Relaxed structures: NbCu2

In NbCu2, one Nb atom in 12 was replaced by Mo or Hf. All runs used one cell of 36 atoms, in which the atoms and the lattice relaxed.

NbCu2 (P6/mmm), relaxed in r2SCAN+rVV10:
{"group": "P6/mmm", "cell": {"a": 4.246, "c": 2.565}, "sites": [["Cu", "2d", "1/3", "2/3", 0.5], ["Nb", "1a", 0, 0, 0]]}

Mo substituting for Nb in NbCu2 (P6/mmm), 1 in 12, relaxed in r2SCAN:
{"group": "P6/mmm", "cell": {"a": 8.508, "c": 7.709}, "sites": [["Cu", "2d", "1/3", "2/3", 0.5], ["Cu", "4h", "1/3", "2/3", 0.1665], ["Cu", "6m", 0.1661, 0.3322, 0.5], ["Cu", "12o", 0.166, 0.332, 0.165], ["Mo", "1a", 0, 0, 0], ["Nb", "2e", 0, 0, 0.3281], ["Nb", "3f", 0, 0.5, 0], ["Nb", "6i", 0, 0.5, 0.3341]]}

Mo substituting for Nb in NbCu2 (P6/mmm), 1 in 12, relaxed in PBEsol:
{"group": "P6/mmm", "cell": {"a": 8.454, "c": 7.679}, "sites": [["Cu", "2d", "1/3", "2/3", 0.5], ["Cu", "4h", "1/3", "2/3", 0.1665], ["Cu", "6m", 0.1662, 0.3323, 0.5], ["Cu", "12o", 0.166, 0.332, 0.1651], ["Mo", "1a", 0, 0, 0], ["Nb", "2e", 0, 0, 0.3285], ["Nb", "3f", 0, 0.5, 0], ["Nb", "6i", 0, 0.5, 0.334]]}

Mo substituting for Nb in NbCu2 (P6/mmm), 1 in 12, relaxed in r2SCAN+rVV10:
{"group": "P6/mmm", "cell": {"a": 8.476, "c": 7.687}, "sites": [["Cu", "2d", "1/3", "2/3", 0.5], ["Cu", "4h", "1/3", "2/3", 0.1665], ["Cu", "6m", 0.1661, 0.3322, 0.5], ["Cu", "12o", 0.166, 0.332, 0.1651], ["Mo", "1a", 0, 0, 0], ["Nb", "2e", 0, 0, 0.3282], ["Nb", "3f", 0, 0.5, 0], ["Nb", "6i", 0, 0.5, 0.334]]}

Hf substituting for Nb in NbCu2 (P6/mmm), 1 in 12, relaxed in r2SCAN:
{"group": "P6/mmm", "cell": {"a": 8.533, "c": 7.753}, "sites": [["Cu", "2d", "1/3", "2/3", 0.5], ["Cu", "4h", "1/3", "2/3", 0.1669], ["Cu", "6m", 0.1674, 0.3348, 0.5], ["Cu", "12o", 0.1671, 0.3341, 0.1686], ["Hf", "1a", 0, 0, 0], ["Nb", "2e", 0, 0, 0.343], ["Nb", "3f", 0, 0.5, 0], ["Nb", "6i", 0, 0.5, 0.3323]]}

Hf substituting for Nb in NbCu2 (P6/mmm), 1 in 12, relaxed in PBEsol:
{"group": "P6/mmm", "cell": {"a": 8.478, "c": 7.723}, "sites": [["Cu", "2d", "1/3", "2/3", 0.5], ["Cu", "4h", "1/3", "2/3", 0.1669], ["Cu", "6m", 0.1673, 0.3346, 0.5], ["Cu", "12o", 0.1671, 0.3343, 0.1686], ["Hf", "1a", 0, 0, 0], ["Nb", "2e", 0, 0, 0.3421], ["Nb", "3f", 0, 0.5, 0], ["Nb", "6i", 0, 0.5, 0.3324]]}

Hf substituting for Nb in NbCu2 (P6/mmm), 1 in 12, relaxed in r2SCAN+rVV10:
{"group": "P6/mmm", "cell": {"a": 8.502, "c": 7.729}, "sites": [["Cu", "2d", "1/3", "2/3", 0.5], ["Cu", "4h", "1/3", "2/3", 0.1669], ["Cu", "6m", 0.1674, 0.3347, 0.5], ["Cu", "12o", 0.167, 0.3341, 0.1685], ["Hf", "1a", 0, 0, 0], ["Nb", "2e", 0, 0, 0.3426], ["Nb", "3f", 0, 0.5, 0], ["Nb", "6i", 0, 0.5, 0.3324]]}
